Relaxed crystal structures

Y2TeI2 (R-3m), relaxed in r2SCAN+rVV10:
{"group": "R-3m", "cell": {"a": 4.319, "c": 31.577}, "sites": [["Y", "6c", 0, 0, 0.3854], ["Te", "3a", 0, 0, 0], ["I", "6c", 0, 0, 0.2203]]}

Ti2PTe2 (R-3m), relaxed in r2SCAN+rVV10:
{"group": "R-3m", "cell": {"a": 3.637, "c": 28.965}, "sites": [["Ti", "6c", 0, 0, 0.379], ["P", "3a", 0, 0, 0], ["Te", "6c", 0, 0, 0.2253]]}

Nb2PTe2 (R-3m), relaxed in r2SCAN+rVV10:
{"group": "R-3m", "cell": {"a": 3.588, "c": 30.403}, "sites": [["Nb", "6c", 0, 0, 0.2873], ["P", "3a", 0, 0, 0], ["Te", "6c", 0, 0, 0.1093]]}

Nb2AsTe2 (R-3m), relaxed in r2SCAN+rVV10:
{"group": "R-3m", "cell": {"a": 3.617, "c": 31.195}, "sites": [["Nb", "6c", 0, 0, 0.2838], ["As", "3a", 0, 0, 0], ["Te", "6c", 0, 0, 0.1103]]}

Nb2AsTe2 (R-3m), relaxed in r2SCAN+rVV10:
{"group": "R-3m", "cell": {"a": 3.79, "c": 29.165}, "sites": [["Nb", "6c", 0, 0, 0.3784], ["As", "3a", 0, 0, 0], ["Te", "6c", 0, 0, 0.2246]]}

Nb2NTe2 (R-3m), relaxed in PBE:
{"group": "R-3m", "cell": {"a": 3.36, "c": 31.608}, "sites": [["Nb", "6c", 0, 0, 0.2971], ["N", "3a", 0, 0, 0], ["Te", "6c", 0, 0, 0.1017]]}

La2TeBr2 (R-3m), relaxed in r2SCAN+rVV10:
{"group": "R-3m", "cell": {"a": 4.397, "c": 30.622}, "sites": [["La", "6c", 0, 0, 0.394], ["Te", "3a", 0, 0, 0], ["Br", "6c", 0, 0, 0.2144]]}

Ac2TeI2 (R-3m), relaxed in r2SCAN+rVV10:
{"group": "R-3m", "cell": {"a": 4.676, "c": 33.119}, "sites": [["Ac", "6c", 0, 0, 0.3883], ["Te", "3a", 0, 0, 0], ["I", "6c", 0, 0, 0.2157]]}

Ti2SbTe2 (R-3m), relaxed in PBE:
{"group": "R-3m", "cell": {"a": 3.864, "c": 30.142}, "sites": [["Ti", "6c", 0, 0, 0.3884], ["Sb", "3a", 0, 0, 0], ["Te", "6c", 0, 0, 0.2227]]}

Ti2SiTe2 (R-3m), relaxed in PBE:
{"group": "R-3m", "cell": {"a": 3.671, "c": 29.588}, "sites": [["Ti", "6c", 0, 0, 0.3822], ["Si", "3a", 0, 0, 0], ["Te", "6c", 0, 0, 0.2243]]}

Th2TeI2 (R-3m), relaxed in PBE:
{"group": "R-3m", "cell": {"a": 3.971, "c": 40.525}, "sites": [["Th", "6c", 0, 0, 0.3883], ["Te", "3a", 0, 0, 0], ["I", "6c", 0, 0, 0.2219]]}

Th2TeI2 (R-3m), relaxed in r2SCAN+rVV10:
{"group": "R-3m", "cell": {"a": 3.949, "c": 37.629}, "sites": [["Th", "6c", 0, 0, 0.3927], ["Te", "3a", 0, 0, 0], ["I", "6c", 0, 0, 0.2131]]}

Th2TeI2 (R-3m), relaxed in r2SCAN+rVV10:
{"group": "R-3m", "cell": {"a": 4.045, "c": 36.745}, "sites": [["Th", "6c", 0, 0, 0.2742], ["Te", "3a", 0, 0, 0], ["I", "6c", 0, 0, 0.1198]]}

Th2TeBr2 (R-3m), relaxed in r2SCAN+rVV10:
{"group": "R-3m", "cell": {"a": 3.817, "c": 35.919}, "sites": [["Th", "6c", 0, 0, 0.3974], ["Te", "3a", 0, 0, 0], ["Br", "6c", 0, 0, 0.2103]]}

Lu2TeI2 (R-3m), relaxed in r2SCAN+rVV10:
{"group": "R-3m", "cell": {"a": 4.031, "c": 33.607}, "sites": [["Lu", "6c", 0, 0, 0.2785], ["Te", "3a", 0, 0, 0], ["I", "6c", 0, 0, 0.1144]]}

La2TeBr2 (R-3m), relaxed in r2SCAN+rVV10:
{"group": "R-3m", "cell": {"a": 4.309, "c": 31.827}, "sites": [["La", "6c", 0, 0, 0.2722], ["Te", "3a", 0, 0, 0], ["Br", "6c", 0, 0, 0.1197]]}

Ti2AsTe2 (R-3m), relaxed in PBE:
{"group": "R-3m", "cell": {"a": 3.725, "c": 30.136}, "sites": [["Ti", "6c", 0, 0, 0.3804], ["As", "3a", 0, 0, 0], ["Te", "6c", 0, 0, 0.2272]]}

Ti2Te2Se (R-3m), relaxed in r2SCAN+rVV10:
{"group": "R-3m", "cell": {"a": 3.731, "c": 29.152}, "sites": [["Ti", "6c", 0, 0, 0.3814], ["Se", "3a", 0, 0, 0], ["Te", "6c", 0, 0, 0.225]]}
